Relaxed crystal structures

Bi16MoSb15Te48 (Cm), relaxed in r2SCAN+rVV10:
{"group": "Cm", "cell": {"a": 21.372, "b": 17.33, "c": 15.03, "beta": 103.63}, "sites": [["Mo", "2a", 0.0863, 0, 0.4464], ["Sb", "4b", 0.0969, 0.2482, 0.4493], ["Sb", "2a", 0.595, 0, 0.4485], ["Sb", "2a", 0.097, 0, 0.9501], ["Sb", "4b", 0.095, 0.2492, 0.9493], ["Sb", "2a", 0.5968, 0, 0.9494], ["Sb", "2a", 0.901, 0, 0.0481], ["Sb", "4b", 0.9051, 0.2501, 0.0507], ["Sb", "2a", 0.4032, 0, 0.0495], ["Sb", "2a", 0.9054, 0, 0.5506], ["Sb", "4b", 0.9007, 0.2521, 0.5501], ["Sb", "2a", 0.4074, 0, 0.549], ["Bi", "4b", 0.0976, 0.1246, 0.1995], ["Bi", "4b", 0.0982, 0.3744, 0.199], ["Bi", "4b", 0.0982, 0.1243, 0.6979], ["Bi", "4b", 0.0982, 0.3749, 0.6983], ["Bi", "4b", 0.9024, 0.1252, 0.3021], ["Bi", "4b", 0.9023, 0.3754, 0.3009], ["Bi", "4b", 0.9041, 0.126, 0.8021], ["Bi", "4b", 0.903, 0.3748, 0.8018], ["Te", "4b", -0.0001, 0.1248, 0.0005], ["Te", "4b", -0.0001, 0.3748, -0.0002], ["Te", "4b", 0.0057, 0.1167, 0.4965], ["Te", "4b", -0.0004, 0.3754, 0.5], ["Te", "2a", 0.0052, 0, 0.2639], ["Te", "4b", -0.0002, 0.2501, 0.2501], ["Te", "2a", 0.5, 0, 0.2498], ["Te", "2a", 0.0005, 0, 0.7504], ["Te", "4b", 0, 0.2499, 0.7498], ["Te", "2a", 0.5006, 0, 0.75], ["Te", "4b", 0.1681, 0.1152, 0.4003], ["Te", "4b", 0.1773, 0.3742, 0.397], ["Te", "4b", 0.1775, 0.1247, 0.8969], ["Te", "4b", 0.1771, 0.3745, 0.8973], ["Te", "4b", 0.8227, 0.1252, 0.1037], ["Te", "4b", 0.8227, 0.3748, 0.1026], ["Te", "4b", 0.8234, 0.1244, 0.6033], ["Te", "4b", 0.8227, 0.3745, 0.602], ["Te", "2a", 0.1806, 0, 0.1402], ["Te", "4b", 0.1802, 0.2493, 0.1394], ["Te", "2a", 0.6805, 0, 0.1393], ["Te", "2a", 0.1715, 0, 0.6235], ["Te", "4b", 0.1808, 0.2497, 0.6385], ["Te", "2a", 0.6804, 0, 0.6386], ["Te", "2a", 0.8199, 0, 0.362], ["Te", "4b", 0.8191, 0.2504, 0.3609], ["Te", "2a", 0.32, 0, 0.3619], ["Te", "2a", 0.8202, 0, 0.8624], ["Te", "4b", 0.8202, 0.25, 0.8612], ["Te", "2a", 0.3196, 0, 0.8599]]}

Bi15MoSb16Te48 (Cm), relaxed in r2SCAN+rVV10:
{"group": "Am", "cell": {"a": 15.007, "b": 17.307, "c": 21.381, "beta": 103.58}, "sites": [["Mo", "2a", 0.1946, 0, 0.0852], ["Bi", "4b", 0.1984, 0.2484, 0.0969], ["Bi", "2a", 0.1975, 0, 0.5974], ["Bi", "2a", 0.6983, 0, 0.0983], ["Bi", "4b", 0.6987, 0.2488, 0.0982], ["Bi", "2a", 0.6986, 0, 0.5979], ["Bi", "2a", 0.3021, 0, 0.9016], ["Bi", "4b", 0.3018, 0.2503, 0.9015], ["Bi", "2a", 0.3004, 0, 0.4035], ["Bi", "2a", 0.8017, 0, 0.902], ["Bi", "4b", 0.8015, 0.2502, 0.9025], ["Bi", "2a", 0.7996, 0, 0.4015], ["Sb", "4b", 0.4469, 0.1241, 0.0957], ["Sb", "4b", 0.4494, 0.3748, 0.0963], ["Sb", "4b", 0.9515, 0.1236, 0.0949], ["Sb", "4b", 0.95, 0.3742, 0.0963], ["Sb", "4b", 0.051, 0.1255, 0.9031], ["Sb", "4b", 0.0501, 0.3757, 0.904], ["Sb", "4b", 0.552, 0.1256, 0.9057], ["Sb", "4b", 0.5507, 0.3748, 0.905], ["Te", "2a", 0.0128, 0, 0.0042], ["Te", "4b", 0, 0.2501, -0.0009], ["Te", "2a", -0.001, 0, 0.4994], ["Te", "2a", 0.5, 0, 0], ["Te", "4b", 0.4999, 0.2495, 0.0002], ["Te", "2a", 0.4998, 0, 0.5005], ["Te", "4b", 0.2465, 0.1167, 0.0049], ["Te", "4b", 0.2499, 0.3747, -0.0001], ["Te", "4b", 0.7499, 0.1247, -0.0005], ["Te", "4b", 0.7492, 0.3746, 0], ["Te", "2a", 0.373, 0, 0.1658], ["Te", "4b", 0.3962, 0.2495, 0.1772], ["Te", "2a", 0.3967, 0, 0.6772], ["Te", "2a", 0.8981, 0, 0.1767], ["Te", "4b", 0.8987, 0.2486, 0.1771], ["Te", "2a", 0.8973, 0, 0.6771], ["Te", "2a", 0.1035, 0, 0.8219], ["Te", "4b", 0.1038, 0.2508, 0.8224], ["Te", "2a", 0.1034, 0, 0.3222], ["Te", "2a", 0.6057, 0, 0.8238], ["Te", "4b", 0.6026, 0.2502, 0.8231], ["Te", "2a", 0.5997, 0, 0.3222], ["Te", "4b", 0.1442, 0.111, 0.168], ["Te", "4b", 0.1386, 0.3737, 0.1802], ["Te", "4b", 0.6371, 0.124, 0.1808], ["Te", "4b", 0.6391, 0.3745, 0.1806], ["Te", "4b", 0.3619, 0.1248, 0.8196], ["Te", "4b", 0.36, 0.3742, 0.8203], ["Te", "4b", 0.862, 0.125, 0.8196], ["Te", "4b", 0.8607, 0.3752, 0.8193]]}

Bi16CrMoSb14Te48 (Cm), relaxed in r2SCAN+rVV10:
{"group": "Am", "cell": {"a": 14.989, "b": 17.288, "c": 21.346, "beta": 103.54}, "sites": [["Mo", "2a", 0.4427, 0, 0.0858], ["Cr", "2a", 0.0566, 0, 0.9162], ["Sb", "4b", 0.4487, 0.2483, 0.0962], ["Sb", "2a", 0.4503, 0, 0.5961], ["Sb", "2a", 0.9497, 0, 0.0968], ["Sb", "4b", 0.9491, 0.2513, 0.0984], ["Sb", "2a", 0.951, 0, 0.5928], ["Sb", "4b", 0.0514, 0.2467, 0.9042], ["Sb", "2a", 0.0498, 0, 0.403], ["Sb", "2a", 0.5502, 0, 0.9037], ["Sb", "4b", 0.5507, 0.2512, 0.9007], ["Sb", "2a", 0.5489, 0, 0.4065], ["Bi", "4b", 0.1985, 0.1256, 0.099], ["Bi", "4b", 0.1997, 0.3751, 0.0983], ["Bi", "4b", 0.6962, 0.1243, 0.0973], ["Bi", "4b", 0.6978, 0.3743, 0.0969], ["Bi", "4b", 0.301, 0.1249, 0.902], ["Bi", "4b", 0.3002, 0.3749, 0.9016], ["Bi", "4b", 0.8045, 0.1238, 0.9029], ["Bi", "4b", 0.8024, 0.3741, 0.9028], ["Te", "4b", 0.0056, 0.115, 0.9941], ["Te", "4b", 0.0002, 0.375, 0.0003], ["Te", "4b", 0.4948, 0.1161, 0.0059], ["Te", "4b", 0.5, 0.3751, -0.0006], ["Te", "2a", 0.252, 0, 0.0014], ["Te", "4b", 0.25, 0.25, 0.0001], ["Te", "2a", 0.2504, 0, 0.5001], ["Te", "2a", 0.75, 0, 0.0002], ["Te", "4b", 0.7501, 0.249, -0.0002], ["Te", "2a", 0.7501, 0, 0.4998], ["Te", "4b", 0.3991, 0.1152, 0.1681], ["Te", "4b", 0.3975, 0.3744, 0.1779], ["Te", "4b", 0.8961, 0.1241, 0.1777], ["Te", "4b", 0.898, 0.3737, 0.1769], ["Te", "4b", 0.1, 0.1121, 0.8339], ["Te", "4b", 0.1026, 0.3737, 0.8221], ["Te", "4b", 0.604, 0.1237, 0.8225], ["Te", "4b", 0.6022, 0.3738, 0.8224], ["Te", "2a", 0.1394, 0, 0.1817], ["Te", "4b", 0.1394, 0.2506, 0.1818], ["Te", "2a", 0.1383, 0, 0.6804], ["Te", "2a", 0.6184, 0, 0.1699], ["Te", "4b", 0.6383, 0.2499, 0.1806], ["Te", "2a", 0.6412, 0, 0.6806], ["Te", "2a", 0.3606, 0, 0.8189], ["Te", "4b", 0.3601, 0.2497, 0.8185], ["Te", "2a", 0.3615, 0, 0.3193], ["Te", "2a", 0.8844, 0, 0.831], ["Te", "4b", 0.862, 0.2494, 0.8194], ["Te", "2a", 0.8596, 0, 0.3193]]}

Bi12MoSb11Te36 (P1), relaxed in r2SCAN+rVV10:
{"group": "P1", "cell": {"a": 15.023, "b": 12.991, "c": 12.306, "alpha": 69.4, "beta": 66.01, "gamma": 89.99}, "sites": [["Mo", "1a", 0.3595, 0.9422, 0.1732], ["Sb", "1a", 0.353, 0.2676, 0.1921], ["Sb", "1a", 0.3529, 0.6046, 0.1919], ["Sb", "1a", 0.8538, 0.9363, 0.1913], ["Sb", "1a", 0.8532, 0.2686, 0.1918], ["Sb", "1a", 0.853, 0.6034, 0.1919], ["Sb", "1a", 0.1462, 0.0653, 0.8025], ["Sb", "1a", 0.1467, 0.3979, 0.8076], ["Sb", "1a", 0.1467, 0.7309, 0.8073], ["Sb", "1a", 0.6463, 0.0639, 0.8084], ["Sb", "1a", 0.6465, 0.3997, 0.8067], ["Sb", "1a", 0.6461, 0.7294, 0.8062], ["Bi", "1a", 0.1015, 0.101, 0.196], ["Bi", "1a", 0.101, 0.4339, 0.1982], ["Bi", "1a", 0.1013, 0.7684, 0.1961], ["Bi", "1a", 0.6, 0.1002, 0.196], ["Bi", "1a", 0.5993, 0.4345, 0.1964], ["Bi", "1a", 0.5999, 0.7693, 0.1954], ["Bi", "1a", 0.3987, 0.2313, 0.8053], ["Bi", "1a", 0.3978, 0.565, 0.8055], ["Bi", "1a", 0.3985, 0.8986, 0.8045], ["Bi", "1a", 0.8991, 0.2327, 0.8061], ["Bi", "1a", 0.9007, 0.5641, 0.8082], ["Bi", "1a", 0.8983, 0.8959, 0.8071], ["Te", "1a", 0.0008, 0.1667, -0.0007], ["Te", "1a", 0.0006, 0.5001, -0.0005], ["Te", "1a", 0.0004, 0.8336, -0.0004], ["Te", "1a", 0.4908, 0.1523, 0.011], ["Te", "1a", 0.5004, 0.5005, -0.0015], ["Te", "1a", 0.4906, 0.8404, 0.0106], ["Te", "1a", 0.2579, 0.9961, 0.0114], ["Te", "1a", 0.2497, 0.3335, 0], ["Te", "1a", 0.2496, 0.6668, -0.0004], ["Te", "1a", 0.7504, 0.0003, -0.0004], ["Te", "1a", 0.7502, 0.3334, -0.0002], ["Te", "1a", 0.7497, 0.6664, -0.0001], ["Te", "1a", 0.2322, 0.0416, 0.3362], ["Te", "1a", 0.2193, 0.3815, 0.3558], ["Te", "1a", 0.2321, 0.7343, 0.3362], ["Te", "1a", 0.7193, 0.0478, 0.3548], ["Te", "1a", 0.7194, 0.3819, 0.3542], ["Te", "1a", 0.7189, 0.7158, 0.3545], ["Te", "1a", 0.2812, 0.2848, 0.6447], ["Te", "1a", 0.2804, 0.6191, 0.6439], ["Te", "1a", 0.2812, 0.9517, 0.6434], ["Te", "1a", 0.7798, 0.2846, 0.6464], ["Te", "1a", 0.7782, 0.6173, 0.6479], ["Te", "1a", 0.7797, 0.951, 0.6465], ["Te", "1a", 0.9583, 0.8796, 0.3614], ["Te", "1a", 0.9588, 0.2123, 0.3618], ["Te", "1a", 0.9583, 0.5466, 0.3618], ["Te", "1a", 0.4522, 0.8858, 0.3425], ["Te", "1a", 0.4577, 0.2123, 0.3611], ["Te", "1a", 0.4575, 0.5471, 0.361], ["Te", "1a", 0.5419, 0.1203, 0.6391], ["Te", "1a", 0.5412, 0.4531, 0.6397], ["Te", "1a", 0.5408, 0.7871, 0.6392], ["Te", "1a", 0.0429, 0.1193, 0.6393], ["Te", "1a", 0.0421, 0.4546, 0.6387], ["Te", "1a", 0.0418, 0.7869, 0.6386]]}

Bi16MoSb15Te47I (Cm), relaxed in r2SCAN+rVV10:
{"group": "Am", "cell": {"a": 15.094, "b": 17.393, "c": 21.276, "beta": 103.75}, "sites": [["Mo", "2a", 0.4492, 0, 0.0884], ["I", "2a", 0.2649, 0, 1.0054], ["Sb", "4b", 0.4489, 0.2481, 0.0967], ["Sb", "2a", 0.4493, 0, 0.5953], ["Sb", "2a", 0.9487, 0, 0.0969], ["Sb", "4b", 0.947, 0.2491, 0.0941], ["Sb", "2a", 0.949, 0, 0.5967], ["Sb", "2a", 0.0437, 0, 0.8971], ["Sb", "4b", 0.0512, 0.2502, 0.9057], ["Sb", "2a", 0.0493, 0, 0.4032], ["Sb", "2a", 0.5521, 0, 0.9059], ["Sb", "4b", 0.5531, 0.2527, 0.9016], ["Sb", "2a", 0.5495, 0, 0.4084], ["Bi", "4b", 0.1974, 0.1289, 0.1034], ["Bi", "4b", 0.1995, 0.3747, 0.0975], ["Bi", "4b", 0.697, 0.1246, 0.0983], ["Bi", "4b", 0.698, 0.3752, 0.0988], ["Bi", "4b", 0.3045, 0.1299, 0.8964], ["Bi", "4b", 0.3007, 0.3758, 0.9033], ["Bi", "4b", 0.8028, 0.1265, 0.9047], ["Bi", "4b", 0.8028, 0.3753, 0.903], ["Te", "4b", 0.0015, 0.1243, 0.0003], ["Te", "4b", 0, 0.3745, -0.0001], ["Te", "4b", 0.4954, 0.1157, 0.0056], ["Te", "4b", 0.4998, 0.3752, 0.0001], ["Te", "4b", 0.2502, 0.2483, -0.0002], ["Te", "2a", 0.2494, 0, 0.5], ["Te", "2a", 0.7504, 0, 0.0006], ["Te", "4b", 0.7498, 0.2498, 0.0002], ["Te", "2a", 0.75, 0, 0.5009], ["Te", "4b", 0.4007, 0.1148, 0.1688], ["Te", "4b", 0.3973, 0.3739, 0.177], ["Te", "4b", 0.8958, 0.125, 0.1772], ["Te", "4b", 0.8971, 0.3744, 0.1769], ["Te", "4b", 0.1031, 0.1262, 0.8215], ["Te", "4b", 0.1026, 0.375, 0.8234], ["Te", "4b", 0.6044, 0.125, 0.824], ["Te", "4b", 0.6024, 0.3746, 0.8234], ["Te", "2a", 0.1384, 0, 0.1826], ["Te", "4b", 0.1389, 0.2509, 0.1821], ["Te", "2a", 0.1397, 0, 0.68], ["Te", "2a", 0.6223, 0, 0.172], ["Te", "4b", 0.6383, 0.2497, 0.1809], ["Te", "2a", 0.6385, 0, 0.681], ["Te", "2a", 0.3637, 0, 0.818], ["Te", "4b", 0.3618, 0.2525, 0.8175], ["Te", "2a", 0.3618, 0, 0.3208], ["Te", "2a", 0.8608, 0, 0.819], ["Te", "4b", 0.8614, 0.2502, 0.8204], ["Te", "2a", 0.8595, 0, 0.3192]]}

Bi12MoSb11Te35S (P1), relaxed in r2SCAN+rVV10:
{"group": "P1", "cell": {"a": 14.982, "b": 12.963, "c": 12.275, "alpha": 69.44, "beta": 66.07, "gamma": 90.02}, "sites": [["Mo", "1a", 0.3605, 0.9425, 0.1729], ["S", "1a", 0.5147, 0.506, -0.0268], ["Sb", "1a", 0.355, 0.2696, 0.1899], ["Sb", "1a", 0.3556, 0.6052, 0.1899], ["Sb", "1a", 0.8543, 0.9363, 0.1907], ["Sb", "1a", 0.8523, 0.2684, 0.1905], ["Sb", "1a", 0.8524, 0.6046, 0.1904], ["Sb", "1a", 0.1463, 0.0659, 0.8013], ["Sb", "1a", 0.1477, 0.3981, 0.8078], ["Sb", "1a", 0.1485, 0.7301, 0.8074], ["Sb", "1a", 0.6482, 0.0667, 0.8044], ["Sb", "1a", 0.6361, 0.4063, 0.8209], ["Sb", "1a", 0.6405, 0.7207, 0.8139], ["Bi", "1a", 0.0993, 0.1023, 0.1952], ["Bi", "1a", 0.0996, 0.4328, 0.2006], ["Bi", "1a", 0.0999, 0.7677, 0.196], ["Bi", "1a", 0.6003, 0.0999, 0.1963], ["Bi", "1a", 0.5982, 0.4378, 0.1869], ["Bi", "1a", 0.6005, 0.7696, 0.1957], ["Bi", "1a", 0.3987, 0.2312, 0.8056], ["Bi", "1a", 0.4017, 0.5612, 0.8168], ["Bi", "1a", 0.3984, 0.8985, 0.8056], ["Bi", "1a", 0.8979, 0.2347, 0.8005], ["Bi", "1a", 0.9021, 0.5646, 0.8062], ["Bi", "1a", 0.8982, 0.8968, 0.8037], ["Te", "1a", -0.0003, 0.1663, -0.0001], ["Te", "1a", 0.0009, 0.5002, -0.0006], ["Te", "1a", 0.0003, 0.8332, 0.0006], ["Te", "1a", 0.4916, 0.1511, 0.0103], ["Te", "1a", 0.4907, 0.8409, 0.0113], ["Te", "1a", 0.2567, 0.9953, 0.013], ["Te", "1a", 0.2487, 0.3326, 0.0008], ["Te", "1a", 0.249, 0.6664, 0.0014], ["Te", "1a", 0.752, 0.0005, -0.0015], ["Te", "1a", 0.751, 0.3334, -0.0008], ["Te", "1a", 0.7506, 0.6669, -0.0006], ["Te", "1a", 0.2359, 0.0486, 0.3323], ["Te", "1a", 0.2201, 0.381, 0.3561], ["Te", "1a", 0.2362, 0.7297, 0.3337], ["Te", "1a", 0.719, 0.0474, 0.3557], ["Te", "1a", 0.7127, 0.3844, 0.3478], ["Te", "1a", 0.7188, 0.7155, 0.3556], ["Te", "1a", 0.2816, 0.285, 0.6438], ["Te", "1a", 0.2857, 0.6164, 0.6502], ["Te", "1a", 0.282, 0.9521, 0.6428], ["Te", "1a", 0.7754, 0.2877, 0.6481], ["Te", "1a", 0.7758, 0.6167, 0.6504], ["Te", "1a", 0.7766, 0.9449, 0.649], ["Te", "1a", 0.959, 0.8788, 0.363], ["Te", "1a", 0.9563, 0.2119, 0.3636], ["Te", "1a", 0.956, 0.5453, 0.3637], ["Te", "1a", 0.4524, 0.8856, 0.3437], ["Te", "1a", 0.4587, 0.2136, 0.3602], ["Te", "1a", 0.4589, 0.5466, 0.3605], ["Te", "1a", 0.5419, 0.1206, 0.6378], ["Te", "1a", 0.54, 0.4534, 0.6428], ["Te", "1a", 0.54, 0.7852, 0.6413], ["Te", "1a", 0.0429, 0.1199, 0.6369], ["Te", "1a", 0.0434, 0.4556, 0.6363], ["Te", "1a", 0.0445, 0.7868, 0.6364]]}
